Relaxed crystal structures

CoZn3 (Pm-3m), relaxed in r2SCAN:
{"group": "Pm-3m", "cell": {"a": 3.702}, "sites": [["Zn", "3c", 0, 0.5, 0.5], ["Co", "1a", 0, 0, 0]]}
